Relaxed point defects in Ba15Lu15ScIr4O45 (P1)

Each is one defect in a periodic cell, named by the atoms that it adds and removes. Nearby atoms may have rearranged, and its site needn't be the most stable one. Unless it was free, the lattice is the bulk crystal's, which may come from another functional.

Ba in place of one Sc atom (Ba16Ir4Lu15O45, charge -1), loosely relaxed in r2SCAN:
80
Lattice="-10.217 0.0002 0.0001 3.4058 -5.8982 -8.1671 1.7022 -8.8473 8.1687" pbc="T T T"
Ir 0.014 -5.922 -7.222
Ba -3.233 -6.15 -6.39
O -0.815 -7.336 -5.922
O 1.645 -6.024 -5.864
O -0.825 -4.487 -5.896
O -5.803 -7.255 -5.844
O -3.619 -4.023 -5.091
O -6.793 -3.8 -5.139
Lu -1.68 -8.872 -4.649
Lu -6.865 -5.813 -4.518
Lu 0.019 -5.921 -4.274
Lu -5.092 -8.795 -4.229
Lu -5.148 -2.951 -3.866
O -0.559 -7.627 -3.182
O -5.746 -10.503 -3.078
O -1.141 -10.386 -3.107
O -3.289 -8.467 -3.108
O -6.152 -7.418 -2.96
O 1.76 -5.764 -2.992
O -1.029 -4.485 -3.027
O -5.801 -4.619 -2.73
O -3.362 -2.701 -2.729
Ba 1.739 -8.794 -2.424
Ba -3.445 -5.795 -2.428
Ba -8.522 -3.037 -2.418
Ba -3.403 -11.789 -2.297
Lu 3.324 -11.824 -1.59
Lu -1.653 -8.721 -1.589
Lu -1.646 -2.942 -1.482
Lu -6.846 -5.926 -1.431
O 2.467 -13.349 -0.358
O -5.24 -11.714 -0.359
O -2.335 -10.263 -0.387
O 2.344 -10.329 -0.363
O -2.596 -13.401 -0.254
Ba -0.013 -11.807 -0.337
O 0.134 -8.633 -0.35
O -2.606 -7.276 -0.343
O -7.66 -1.615 -0.313
Ba -5.129 -8.765 -0.245
O -7.563 -7.513 -0.183
O -5.077 -5.9 -0.215
O -2.514 -4.47 -0.242
O -7.783 -4.447 -0.177
O 0.069 -2.881 -0.216
O -2.497 -1.423 -0.242
Ba 0.011 -5.817 -0.072
Ba -5.061 -3.009 -0.111
Ir 1.704 -8.892 0.973
Ir -3.399 -5.89 0.965
Ir -8.517 -2.927 1.009
Ba -3.422 -11.695 1.274
Ba -1.525 -8.573 1.738
Ba 3.075 -11.833 1.753
Ba -1.706 -2.931 1.844
Ba -6.791 -5.91 1.888
O 0.641 -10.278 2.275
O -6.811 -9.141 2.287
O 1.065 -7.355 2.296
O -4.357 -7.251 2.26
O -1.733 -5.927 2.253
O -4.133 -4.445 2.269
O 0.772 -4.253 2.325
O -6.869 -3.095 2.301
O -3.175 -9.874 3.144
Lu 0.025 -5.857 3.538
Lu -0.098 -11.922 3.613
Lu -5.014 -8.835 3.606
Lu 1.716 -8.878 3.912
Lu -3.422 -5.887 3.891
O 0.5 -7.465 5.034
O -1.646 -5.524 5.011
O 1.021 -10.524 5.114
O -6.755 -8.473 5.081
O -4.772 -10.427 5.208
O -4.081 -7.521 5.157
Ba -1.718 -8.92 5.682
Lu -5.113 -8.891 6.656
O -3.305 -8.905 7.826
Ba 1.683 -8.906 8.003

Ba in place of one Ir atom (Ba16Ir3Lu15O45Sc, charge -1), loosely relaxed in r2SCAN:
80
Lattice="-10.217 0.0002 0.0001 3.4058 -5.8982 -8.1671 1.7022 -8.8473 8.1687" pbc="T T T"
Ir -0.013 -5.881 -7.145
Ba -3.381 -5.888 -6.316
O -5.892 -7.434 -5.864
O 1.638 -6.02 -5.859
O -5.988 -4.372 -5.904
O -0.865 -7.247 -5.828
O -0.72 -4.336 -5.824
Lu -1.685 -8.813 -4.608
Lu -6.79 -5.925 -4.643
Lu -5.12 -8.84 -4.258
Lu 0.031 -5.838 -4.217
O -5.616 -4.731 -3.181
O 1.745 -11.372 -3.077
O -1.229 -10.417 -3.136
O -3.351 -8.47 -3.113
O 1.838 -5.436 -3.139
O -5.732 -10.515 -3.04
O -6.251 -7.471 -3.027
O -0.618 -7.548 -3.047
O -3.35 -2.815 -2.966
O -1.029 -4.453 -2.948
Ba -3.421 -11.874 -2.522
Ba -3.339 -5.838 -2.399
Ba -8.574 -2.798 -2.442
Ba 1.706 -8.832 -2.314
Lu -1.732 -8.876 -1.564
Lu -6.793 -5.747 -1.591
Lu 3.391 -11.849 -1.521
Lu -1.746 -2.973 -1.426
Ba -5.076 -8.739 -0.495
O -5.026 -12.177 -0.381
O -2.867 -10.278 -0.38
O -0.092 -9.258 -0.355
O 2.325 -7.071 -0.406
O -7.587 -4.196 -0.364
O 2.403 -13.307 -0.299
O 2.973 -10.202 -0.308
O -2.54 -7.302 -0.326
O -5.013 -5.863 -0.337
O -2.325 -13.148 -0.22
Ba -0.003 -11.917 -0.177
Ba 0.009 -5.737 -0.226
O -2.546 -4.507 -0.17
O 0.034 -2.997 -0.204
O -7.682 -1.457 -0.208
O -2.634 -1.471 -0.164
Ba -5.086 -2.878 -0.073
Ba -0.009 -0.128 -0.128
Sc -3.431 -11.832 0.847
Ir -3.402 -5.948 0.983
Ir -8.502 -2.918 0.976
Ba 1.737 -8.803 1.238
Ba -6.675 -5.602 1.746
Ba 3.55 -12.059 1.782
Ba -2.014 -8.861 1.771
Ba -1.702 -2.974 1.902
O -4.165 -10.385 2.319
O -4.445 -7.331 2.283
O -1.716 -6.125 2.296
O -4.117 -4.435 2.293
O 0.79 -4.313 2.257
O -6.845 -2.931 2.278
O -1.78 -11.957 2.358
O 0.069 -9.731 2.985
O -7.019 -9.943 3.132
O -8.305 -6.965 3.101
Lu -0.068 -11.719 3.643
Lu -5.185 -8.981 3.593
Lu 0.094 -5.888 3.596
Lu -3.392 -11.836 3.917
Lu -3.407 -5.921 3.923
Lu 1.648 -8.84 4.307
O -4.451 -10.394 5.15
O -4.081 -7.585 5.112
O 0.263 -7.479 5.156
O 0.972 -10.459 5.491
O -6.817 -8.587 5.506
Ba -1.728 -8.959 5.759
Lu -5.06 -8.85 6.687
O -3.343 -8.899 7.962

Lu in place of one O atom (Ba15Ir4Lu16O44Sc, charge +1), loosely relaxed in r2SCAN:
80
Lattice="-10.217 0.0002 0.0001 3.4058 -5.8982 -8.1671 1.7022 -8.8473 8.1687" pbc="T T T"
Ir -0.035 -5.9 -7.141
Ba -3.369 -5.923 -6.285
O -5.835 -7.34 -6.006
O 1.597 -6.015 -5.866
O -0.884 -7.295 -5.82
O -0.78 -4.481 -5.805
Lu -6.855 -5.933 -4.666
Lu -1.79 -8.853 -4.574
Lu -5.103 -8.923 -4.535
Lu -0.042 -5.904 -4.192
Lu -5.124 -2.986 -4.12
O -5.676 -10.595 -3.194
O -6.354 -7.667 -3.216
O -5.711 -4.818 -3.087
O -1.105 -10.286 -2.954
O -3.525 -8.804 -3.028
O -1.001 -7.432 -3.003
O 1.781 -5.765 -3.038
O -1.047 -4.433 -2.994
O -3.354 -2.728 -2.974
O 1.75 -11.498 -2.937
Ba 1.32 -8.828 -2.497
Ba -8.581 -2.998 -2.386
Ba -3.392 -11.8 -2.334
Ba -3.383 -5.913 -2.255
Lu -5.85 -9.043 -1.682
Lu 3.351 -11.862 -1.526
Lu -6.769 -5.947 -1.538
Lu -1.74 -2.943 -1.502
Lu -1.851 -8.819 -1.448
O -7.271 -7.796 -0.468
O -5.173 -11.316 -0.252
O 0.1 -8.883 -0.321
O -7.805 -4.519 -0.315
O 0.015 -2.92 -0.278
O -7.698 -1.576 -0.274
O -2.769 -13.293 -0.166
O 2.494 -13.276 -0.204
O -5.089 -5.694 -0.154
O -2.528 -4.483 -0.173
O -2.625 -1.437 -0.232
Ba -0.033 -11.804 -0.051
O -2.468 -10.362 -0.108
O -2.501 -7.273 -0.092
Ba -0.072 -5.869 -0.04
Ba -5.129 -2.951 -0.017
Ba -4.688 -8.654 0.717
Ir 1.907 -9.163 0.805
Ir -8.544 -2.987 0.897
Sc -3.436 -11.771 1.03
Ir -3.424 -5.82 1.117
Ba -6.938 -5.977 1.801
Ba -1.753 -2.924 1.847
Ba 3.294 -11.829 1.891
Ba -1.375 -8.799 1.893
O 0.711 -4.369 2.185
O -6.847 -3.017 2.173
O 0.858 -10.295 2.278
O -4.522 -13.013 2.383
O -1.806 -12.081 2.394
O -6.816 -9.117 2.377
O 0.966 -7.333 2.446
O -1.829 -5.999 2.416
O -4.114 -4.359 2.406
O -3.826 -10.184 2.579
O -4.444 -7.073 2.56
Lu -0.022 -11.821 3.595
Lu -0.037 -5.889 3.588
Lu -5.11 -8.852 3.778
Lu 1.694 -8.836 3.916
Lu -3.442 -5.854 4.077
O 0.947 -10.463 5.147
O -4.583 -10.441 5.245
O -6.783 -8.578 5.194
O 0.558 -7.444 5.213
O -4.119 -7.527 5.289
Ba -1.759 -8.88 5.849
Lu -5.165 -8.863 6.755
Ba 1.646 -8.944 8.031
O -3.414 -8.809 7.977

Lu in place of one O atom (Ba15Ir4Lu16O44Sc, charge +3), loosely relaxed in r2SCAN:
80
Lattice="-10.217 0.0002 0.0001 3.4058 -5.8982 -8.1671 1.7022 -8.8473 8.1687" pbc="T T T"
Ir -0.02 -5.915 -7.138
Ba -3.342 -5.946 -6.292
O -5.864 -7.344 -5.977
O 1.601 -6.03 -5.85
O -0.89 -7.307 -5.841
O -0.755 -4.484 -5.81
Lu -1.746 -8.871 -4.626
Lu -6.858 -5.879 -4.649
Lu -5.18 -8.853 -4.545
Lu -0.043 -5.911 -4.2
Lu -5.127 -2.959 -4.089
O 4.061 -10.344 -3.154
O -6.218 -7.506 -3.149
O -1.24 -10.321 -3.019
O -0.967 -7.502 -3.032
O 1.758 -5.797 -3.018
O -5.778 -4.719 -3.032
O -1.069 -4.456 -3.001
O -3.336 -2.722 -2.988
O 1.657 -11.556 -2.848
O -3.718 -8.805 -2.736
Ba 1.406 -8.809 -2.533
Ba -8.564 -2.989 -2.387
Ba -3.429 -11.833 -2.326
Ba -3.366 -5.883 -2.318
Lu -5.662 -9.017 -1.694
Lu 3.296 -11.903 -1.508
Lu -6.796 -5.93 -1.538
Lu -1.729 -2.94 -1.513
Lu -1.774 -8.856 -1.445
O -5.242 -11.023 -0.476
O -7.202 -7.87 -0.522
O 0.151 -8.936 -0.381
O -7.777 -4.515 -0.266
O 0.038 -2.948 -0.273
O -2.826 -13.285 -0.186
O 2.546 -13.309 -0.172
O -5.048 -5.879 -0.236
O -2.543 -4.501 -0.207
O -7.691 -1.593 -0.245
O -2.63 -1.456 -0.237
Ba -0.008 -11.843 -0.087
O -2.437 -10.377 -0.089
O -2.495 -7.289 -0.139
Ba -0.08 -5.837 -0.073
Ba -5.131 -2.993 -0.06
Ba -0.051 -0.132 -0.117
Ir 1.934 -9.184 0.761
Ba -4.558 -8.692 0.758
Ir -8.536 -3.002 0.926
Sc -3.339 -11.784 1.088
Ir -3.421 -5.849 1.087
Ba -6.932 -6.069 1.783
Ba -1.768 -2.927 1.824
Ba 3.301 -11.803 1.896
Ba -1.292 -8.806 1.876
O 0.748 -4.387 2.228
O 0.892 -10.299 2.257
O -6.799 -9.081 2.348
O -6.876 -3.053 2.281
O -4.522 -12.978 2.375
O -1.793 -12.1 2.379
O -1.855 -5.969 2.422
O -4.114 -4.369 2.358
O 0.964 -7.322 2.469
O -3.809 -10.173 2.597
O -4.456 -7.076 2.562
Lu 0.002 -11.825 3.582
Lu -0.1 -5.889 3.573
Lu -5.116 -8.846 3.798
Lu 1.711 -8.836 3.918
Lu -3.481 -5.867 4.083
O 0.955 -10.464 5.134
O -6.787 -8.605 5.198
O 0.644 -7.354 5.225
O -4.563 -10.419 5.269
O -4.161 -7.52 5.306
Ba -1.783 -8.895 5.847
Lu -5.176 -8.871 6.768
O -3.406 -8.816 7.977

Lu in place of one O atom (Ba15Ir4Lu16O44Sc, charge -1), loosely relaxed in r2SCAN:
80
Lattice="-10.217 0.0002 0.0001 3.4058 -5.8982 -8.1671 1.7022 -8.8473 8.1687" pbc="T T T"
Ir -0.197 -5.784 -7.16
Ba -3.348 -5.925 -6.351
O -5.807 -7.404 -5.88
O 1.464 -5.943 -5.893
O -0.863 -4.426 -5.759
O -6.211 -4.291 -5.797
Lu -6.953 -6.012 -4.633
Lu -1.871 -9.012 -4.42
Lu -5.066 -8.819 -4.197
Lu -0.1 -5.938 -4.12
O -5.883 -10.416 -3.074
O -6.14 -7.401 -3.019
O 1.73 -5.709 -2.967
O -5.843 -4.622 -3.014
O -3.393 -8.714 -2.866
O -1.032 -4.362 -2.947
O -3.41 -2.728 -2.928
O -0.925 -10.312 -2.844
O -0.844 -7.276 -2.578
Ba 1.626 -8.832 -2.405
Ba -8.579 -2.974 -2.432
Ba -3.444 -11.753 -2.343
Ba -3.354 -5.918 -2.327
Lu 3.419 -11.656 -1.497
Lu -6.783 -5.94 -1.539
Lu -1.731 -2.889 -1.456
Lu -1.724 -8.836 -1.384
Ba -5.27 -2.965 -0.554
O 2.682 -13.209 -0.355
Ba 0.099 -6.056 -0.397
O -7.641 -4.363 -0.324
O 0.147 -2.857 -0.331
O -7.681 -1.517 -0.302
O -2.746 -13.28 -0.246
O -5.082 -11.56 -0.211
O 2.455 -10.269 -0.228
O 2.545 -7.429 -0.23
O -5.043 -5.803 -0.25
O -2.559 -4.439 -0.23
O -2.71 -1.408 -0.182
Ba 0.015 -11.728 -0.078
O -2.47 -10.408 -0.131
O 0.025 -8.798 -0.144
O -2.702 -7.387 -0.117
Ba -5.142 -8.802 -0.016
Sc -3.444 -11.799 0.992
Ir 1.697 -8.854 1.039
Ir -3.415 -5.849 1.027
Ir -8.385 -2.943 0.967
Ba 3.298 -11.851 1.822
Ba -6.786 -5.902 1.803
Ba -0.965 -3.692 1.783
Ba -1.692 -8.801 1.919
Lu -3.203 -2.165 1.899
O -4.093 -4.224 2.233
O 0.808 -10.249 2.345
O -6.856 -8.97 2.318
O -4.332 -7.193 2.34
O -6.797 -2.901 2.286
O -1.832 -11.996 2.418
O -4.059 -10.27 2.393
O 0.95 -7.443 2.369
O -1.755 -6.081 2.371
O -8.966 -4.495 2.367
Lu -0.064 -11.78 3.632
Lu -5.1 -8.812 3.571
Lu 0.087 -5.976 3.652
Lu -3.466 -11.822 3.974
Lu 1.718 -8.844 3.967
Lu -3.394 -5.84 3.978
O -6.732 -8.554 5.103
O -4.086 -7.53 5.117
O -1.601 -5.795 5.125
O -4.569 -10.404 5.172
O 0.895 -10.39 5.202
O 0.778 -7.334 5.182
Ba -1.675 -8.709 5.859
Lu -5.173 -8.8 6.631
O -3.452 -8.663 7.844
Ba 1.626 -8.859 8.121

Lu in place of one O atom (Ba15Ir4Lu16O44Sc, charge +2, atomic moments summing to 0.4 μB), loosely relaxed in r2SCAN:
80
Lattice="-10.217 0.0002 0.0001 3.4058 -5.8982 -8.1671 1.7022 -8.8473 8.1687" pbc="T T T"
Ir -0.024 -5.923 -7.134
Ba -3.346 -5.933 -6.284
O -5.878 -7.369 -5.983
O -0.871 -7.329 -5.82
O 1.6 -6.021 -5.849
O -0.769 -4.495 -5.811
Lu -6.849 -5.912 -4.658
Lu -5.102 -8.942 -4.558
Lu -1.798 -8.916 -4.6
Lu -0.052 -5.928 -4.201
O -6.173 -7.53 -3.173
O 4.1 -10.381 -3.107
O -5.782 -4.73 -3.05
O -1.111 -10.276 -2.952
O -1.011 -7.482 -3.031
O 1.762 -5.848 -3.021
O -1.063 -4.45 -3.009
O -3.343 -2.73 -2.995
O 1.678 -11.575 -2.852
O -3.691 -8.797 -2.696
Ba 1.386 -8.826 -2.538
Ba -8.565 -2.98 -2.397
Ba -3.423 -11.791 -2.335
Ba -3.362 -5.887 -2.319
Lu -5.663 -8.984 -1.719
Lu 3.315 -11.904 -1.496
Lu -6.794 -5.928 -1.536
Lu -1.737 -2.942 -1.52
Lu -1.767 -8.837 -1.426
O -7.212 -7.879 -0.555
O -5.212 -11.125 -0.371
O 0.162 -8.91 -0.36
O -7.778 -4.49 -0.302
O 0.023 -2.964 -0.292
O -7.702 -1.586 -0.268
O -2.795 -13.304 -0.152
O 2.531 -13.311 -0.173
O -5.035 -5.863 -0.245
O -2.548 -4.495 -0.207
O -2.624 -1.452 -0.241
Ba -0.023 -11.833 -0.096
O -2.429 -10.357 -0.07
O -2.488 -7.281 -0.115
Ba -0.043 -0.131 -0.117
Ba -0.081 -5.835 -0.048
Ba -5.138 -2.979 -0.04
Ba -4.596 -8.679 0.742
Ir 1.943 -9.182 0.761
Ir -8.552 -2.978 0.908
Sc -3.391 -11.777 1.045
Ir -3.416 -5.846 1.094
Ba -6.942 -6.039 1.774
Ba -1.778 -2.929 1.832
Ba 3.305 -11.81 1.897
Ba -1.318 -8.817 1.896
O 0.669 -4.346 2.201
O -6.858 -2.863 2.196
O 0.898 -10.298 2.252
O -4.516 -13.009 2.367
O -1.804 -12.054 2.38
O -6.801 -9.079 2.352
O 0.918 -7.348 2.434
O -1.85 -5.962 2.44
O -4.132 -4.375 2.364
O -3.873 -10.191 2.579
O -4.412 -7.1 2.557
Lu -0.003 -11.823 3.574
Lu -0.064 -5.886 3.579
Lu -5.124 -8.841 3.803
Lu 1.706 -8.824 3.913
Lu -3.427 -11.81 4.053
Lu -3.475 -5.862 4.086
O 0.942 -10.459 5.122
O -6.793 -8.648 5.212
O 0.631 -7.375 5.231
O -4.541 -10.412 5.266
O -4.168 -7.508 5.312
Ba -1.784 -8.891 5.851
Lu -5.176 -8.864 6.769
O -3.405 -8.824 7.978

Lu in place of one O atom (Ba15Ir4Lu16O44Sc, charge +4, atomic moments summing to 1 μB), loosely relaxed in r2SCAN:
80
Lattice="-10.217 0.0002 0.0001 3.4058 -5.8982 -8.1671 1.7022 -8.8473 8.1687" pbc="T T T"
Ir -0.024 -5.908 -7.137
Ba -3.352 -5.939 -6.289
O -5.874 -7.347 -5.981
O -0.891 -7.299 -5.835
O 1.598 -6.001 -5.845
O -0.754 -4.47 -5.819
Lu -5.174 -8.852 -4.568
Lu -1.746 -8.864 -4.623
Lu -6.859 -5.888 -4.643
Lu -0.045 -5.907 -4.198
Lu -5.133 -2.966 -4.093
O 4.114 -10.365 -3.153
O -6.221 -7.526 -3.135
O -1.212 -10.312 -3.006
O -0.932 -7.509 -3.017
O 1.757 -5.838 -3.005
O -5.802 -4.722 -3.013
O -1.077 -4.451 -3.011
O -3.34 -2.732 -2.996
O 1.668 -11.528 -2.841
O -3.671 -8.797 -2.757
Ba 1.423 -8.802 -2.583
Ba -8.56 -3 -2.385
Ba -3.408 -11.838 -2.328
Ba -3.365 -5.875 -2.315
Lu -5.586 -9.027 -1.729
Lu 3.306 -11.914 -1.519
Lu -6.797 -5.947 -1.528
Lu -1.735 -2.937 -1.519
Lu -1.751 -8.85 -1.442
O -7.197 -7.975 -0.484
O -5.257 -11.02 -0.449
O 0.239 -8.967 -0.338
O -7.778 -4.528 -0.263
O 0.033 -2.948 -0.28
O -2.814 -13.271 -0.193
O 2.536 -13.297 -0.173
O -5.061 -5.924 -0.227
O -2.557 -4.498 -0.209
O -7.698 -1.596 -0.249
O -2.631 -1.449 -0.24
Ba -0.027 -11.879 -0.095
O -2.42 -10.357 -0.082
O -2.479 -7.292 -0.129
Ba -0.098 -5.808 -0.061
Ba -5.134 -2.985 -0.063
Ba -0.051 -0.138 -0.106
Ir 1.928 -9.153 0.787
Ba -4.557 -8.672 0.751
Ir -8.541 -3.005 0.92
Sc -3.349 -11.773 1.079
Ir -3.427 -5.851 1.092
Ba -6.925 -6.008 1.815
Ba -1.786 -2.917 1.814
Ba 3.323 -11.85 1.896
Ba -1.345 -8.795 1.914
O 0.893 -10.255 2.204
O 0.736 -4.377 2.227
O -6.846 -9.078 2.3
O -6.875 -3.056 2.271
O -4.51 -12.995 2.375
O -1.795 -12.073 2.373
O -1.861 -5.953 2.425
O -4.135 -4.378 2.358
O 0.95 -7.309 2.477
O -3.847 -10.184 2.589
O -4.455 -7.079 2.568
Lu -0.003 -11.823 3.575
Lu -0.104 -5.876 3.571
Lu -5.124 -8.845 3.798
Lu 1.69 -8.814 3.937
Lu -3.476 -5.864 4.088
O 0.949 -10.468 5.101
O -6.793 -8.607 5.181
O 0.634 -7.365 5.232
O -4.563 -10.412 5.263
O -4.17 -7.519 5.303
Ba -1.795 -8.905 5.854
Lu -5.181 -8.881 6.768
O -3.413 -8.823 7.979

Sc in place of one O atom (Ba15Ir4Lu15O44Sc2, charge +1, atomic moments summing to 1.1 μB), loosely relaxed in r2SCAN:
80
Lattice="-10.217 0.0002 0.0001 3.4058 -5.8982 -8.1671 1.7022 -8.8473 8.1687" pbc="T T T"
Ir -0.012 -5.885 -7.008
Ba -3.572 -5.86 -6.296
O -5.861 -7.402 -5.881
O 1.655 -5.721 -5.844
O -0.719 -4.361 -5.794
O -5.973 -4.331 -5.848
Lu -6.843 -5.916 -4.612
Lu -1.727 -8.873 -4.278
Lu -5.058 -8.848 -4.226
Lu -0.026 -5.903 -4.189
O 1.841 -11.344 -3.116
O -5.643 -10.568 -3.124
O -6.224 -7.496 -3.061
O -5.806 -4.657 -3.063
O 1.761 -5.753 -3.006
O -0.99 -4.391 -2.952
O -1.018 -10.364 -2.89
O -3.368 -8.73 -2.891
O -3.4 -2.808 -2.928
O -0.832 -7.438 -2.833
Ba -3.315 -5.959 -2.35
Ba -8.676 -2.98 -2.416
Ba -3.365 -11.75 -2.349
Ba 1.589 -8.796 -2.338
Lu 3.416 -11.682 -1.553
Lu -6.848 -6.024 -1.541
Lu -1.734 -2.975 -1.425
Lu -1.715 -8.8 -1.321
Ba -5.371 -3.205 -0.986
O 2.493 -13.151 -0.369
O -5.048 -11.789 -0.27
O -5.081 -5.872 -0.275
O -7.71 -4.389 -0.342
O -7.798 -1.491 -0.348
O -2.437 -13.194 -0.24
O 2.554 -10.214 -0.247
O 2.534 -7.411 -0.186
O -2.537 -4.527 -0.242
O 0.063 -2.954 -0.216
O -2.534 -10.325 -0.145
O 0.044 -8.795 -0.136
O -2.66 -7.336 -0.109
Ba 0.036 -5.911 -0.082
Ba 0.085 -11.728 0.046
Ba -5.132 -8.786 0.018
O -2.726 -1.629 0.048
O -5.136 -0.471 -0.01
Sc -3.391 -11.776 0.932
Ir -3.448 -5.829 1.038
Ir -8.452 -2.924 0.957
Ir 1.728 -8.834 1.06
Sc -4.451 -2.081 1.384
Ba 3.379 -11.771 1.808
Ba -6.78 -5.784 1.811
Ba -1.453 -3.138 1.935
Ba -1.674 -8.784 1.966
O 0.98 -7.391 2.348
O -1.774 -5.935 2.318
O 0.977 -4.351 2.295
O -4.106 -4.204 2.308
O -6.689 -2.837 2.251
O -1.752 -11.849 2.391
O -4.109 -10.284 2.352
O 0.853 -10.209 2.406
O -6.855 -8.924 2.358
O -4.372 -7.154 2.405
Lu -0.003 -11.777 3.647
Lu -5.098 -8.815 3.599
Lu 0.053 -5.888 3.566
Lu -3.416 -11.803 3.881
Lu 1.7 -8.81 4.012
Lu -3.364 -5.86 3.998
O -4.57 -10.459 5.143
O 0.512 -7.416 5.122
O -6.712 -8.533 5.18
O -3.912 -7.621 5.177
O 0.882 -10.387 5.275
Ba -1.639 -8.857 5.967
Lu -5.102 -8.861 6.672
Ba 1.626 -8.838 8.103

Sc in place of one O atom (Ba15Ir4Lu15O44Sc2, charge +3), loosely relaxed in r2SCAN:
80
Lattice="-10.217 0.0002 0.0001 3.4058 -5.8982 -8.1671 1.7022 -8.8473 8.1687" pbc="T T T"
Ir -0.083 -5.897 -7.162
Ba -3.431 -5.946 -6.308
O -5.885 -7.379 -5.932
O -0.948 -7.294 -5.922
O 1.564 -6.022 -5.83
O -0.931 -4.526 -5.814
O -6.183 -4.231 -5.824
Lu -1.694 -8.905 -4.707
Lu -6.832 -5.911 -4.62
Lu -5.073 -8.819 -4.392
Lu -0.009 -5.976 -4.19
O -3.225 -8.368 -3.223
O -0.401 -7.805 -3.207
O -1.319 -10.467 -3.134
O -6.034 -7.359 -3.077
O -5.788 -10.379 -3.001
O 1.8 -5.799 -3.015
O -5.893 -4.572 -3.008
O -1.006 -4.467 -2.993
O -3.407 -2.844 -2.987
O 1.717 -11.401 -2.937
Ba -3.451 -11.818 -2.396
Ba 1.919 -8.785 -2.373
Ba -3.353 -5.671 -2.447
Ba -8.578 -2.99 -2.341
Lu -1.434 -8.867 -1.61
Lu 3.32 -11.783 -1.505
Lu -6.757 -5.882 -1.535
Lu -1.735 -2.933 -1.483
Ba -4.544 -8.504 -1.133
O -2.36 -7.285 -0.382
O -2.536 -10.315 -0.314
O 0.265 -8.978 -0.34
O -4.99 -5.834 -0.336
O -7.703 -1.57 -0.269
O -2.83 -13.246 -0.219
O 2.47 -13.237 -0.206
O -7.77 -4.512 -0.245
O -2.535 -4.484 -0.207
O 0.003 -2.907 -0.243
O -2.642 -1.427 -0.234
O -5.356 -11.183 -0.078
O -6.999 -7.983 -0.109
Ba -5.149 -2.949 -0.102
Ba -0.062 -0.127 -0.075
Ba -0.083 -11.826 -0.025
Ba -0.056 -5.811 0.044
Sc -3.492 -11.703 0.96
Sc -5.917 -9.523 0.979
Ir 1.821 -9.211 0.985
Ir -3.381 -5.949 0.967
Ir -8.55 -2.992 0.956
Ba -1.717 -8.768 1.786
Ba -6.78 -5.961 1.809
Ba -1.796 -2.95 1.86
Ba 3.16 -12.164 2.047
O -4.166 -4.531 2.246
O -6.878 -3.13 2.212
O -1.918 -11.827 2.35
O 0.65 -10.254 2.312
O -4.324 -10.223 2.298
O -4.377 -7.318 2.307
O 0.729 -4.297 2.296
O -1.799 -6.023 2.368
O 1.003 -7.289 2.502
O -7.005 -9.287 2.584
Lu -0.106 -11.808 3.595
Lu -0.026 -5.821 3.607
Lu -5.13 -8.796 3.752
Lu -3.506 -11.772 3.985
Lu 1.583 -8.806 4.022
Lu -3.44 -5.905 3.97
O 0.875 -10.47 5.165
O -4.529 -10.331 5.182
O -6.809 -8.522 5.184
O -4.107 -7.529 5.222
O 0.571 -7.339 5.298
Ba -1.768 -8.871 5.858
Lu -5.196 -8.833 6.731
O -3.444 -8.801 7.958

Sc in place of one O atom (Ba15Ir4Lu15O44Sc2, charge +5), loosely relaxed in r2SCAN:
80
Lattice="-10.217 0.0002 0.0001 3.4058 -5.8982 -8.1671 1.7022 -8.8473 8.1687" pbc="T T T"
Ir 0.044 -5.825 -6.994
Ba -3.446 -6.001 -6.274
O -5.883 -7.479 -5.784
O -5.712 -4.465 -5.779
O -0.904 -4.448 -5.802
O 1.638 -5.437 -5.727
O -0.655 -7.285 -5.462
Lu -1.778 -8.897 -4.598
Lu -6.787 -5.901 -4.577
Lu 0.082 -5.702 -4.18
Lu -5.014 -8.818 -4.11
O -0.822 -10.029 -3.023
O -3.137 -8.363 -3.036
O -5.926 -7.283 -2.976
O 1.66 -6.308 -2.984
O -6.25 -4.456 -3.022
O -5.805 -10.431 -2.911
O -1.024 -4.488 -2.86
O -3.424 -2.901 -2.898
Ba -8.71 -2.865 -2.371
Ba -3.452 -11.895 -2.303
Ba 1.757 -8.986 -2.266
Ba -3.559 -5.823 -2.261
Lu -6.961 -6.055 -1.494
Lu 3.409 -11.819 -1.404
Lu -1.763 -8.849 -1.359
Lu -1.716 -2.957 -1.44
Ba -5.723 -3.195 -0.91
O -2.68 -10.29 -0.257
O -7.864 -4.474 -0.291
O -7.809 -1.527 -0.28
O 2.379 -13.32 -0.171
O -5.047 -11.981 -0.184
O 2.573 -10.271 -0.151
O 0.033 -8.835 -0.204
O 2.506 -7.465 -0.151
O -2.549 -7.21 -0.216
O -5.145 -5.867 -0.212
O 0.012 -3.057 -0.172
O -2.316 -13.2 -0.136
O -2.951 -4.064 -0.059
Ba -5.137 -8.769 0.043
O -4.929 -0.729 -0.001
Ba 0.052 -11.682 0.08
Ba 0.047 -5.973 0.094
O -2.354 -1.37 0.05
Sc -3.844 -2.399 0.907
Sc -3.365 -11.807 0.992
Ir -3.45 -5.775 1.037
Ir -8.516 -3 1.02
Ir 1.687 -8.854 1.093
Ba 3.438 -11.63 1.92
Ba -1.706 -8.747 1.932
Ba -6.813 -5.892 1.85
Ba -1.246 -3.123 2.076
O -4.18 -4.263 2.224
O -6.86 -2.969 2.299
O -1.781 -11.573 2.406
O -4.298 -10.375 2.368
O 0.893 -10.256 2.438
O -6.897 -8.794 2.409
O 0.853 -7.445 2.396
O -4.178 -7.237 2.37
O -1.774 -5.772 2.381
O 0.993 -4.398 2.421
Lu -0.07 -11.754 3.646
Lu -5.097 -8.792 3.624
Lu 0.049 -5.923 3.692
Lu -3.444 -11.769 3.93
Lu 1.694 -8.837 4.039
Lu -3.361 -5.84 4.032
O -4.404 -10.31 5.196
O -4.118 -7.467 5.239
O -1.596 -5.779 5.198
O 0.834 -10.423 5.26
O -6.726 -8.709 5.27
O 0.712 -7.376 5.253
Ba -1.693 -8.857 5.883
Lu -5.091 -8.847 6.704
Ba -8.482 -8.848 8.122
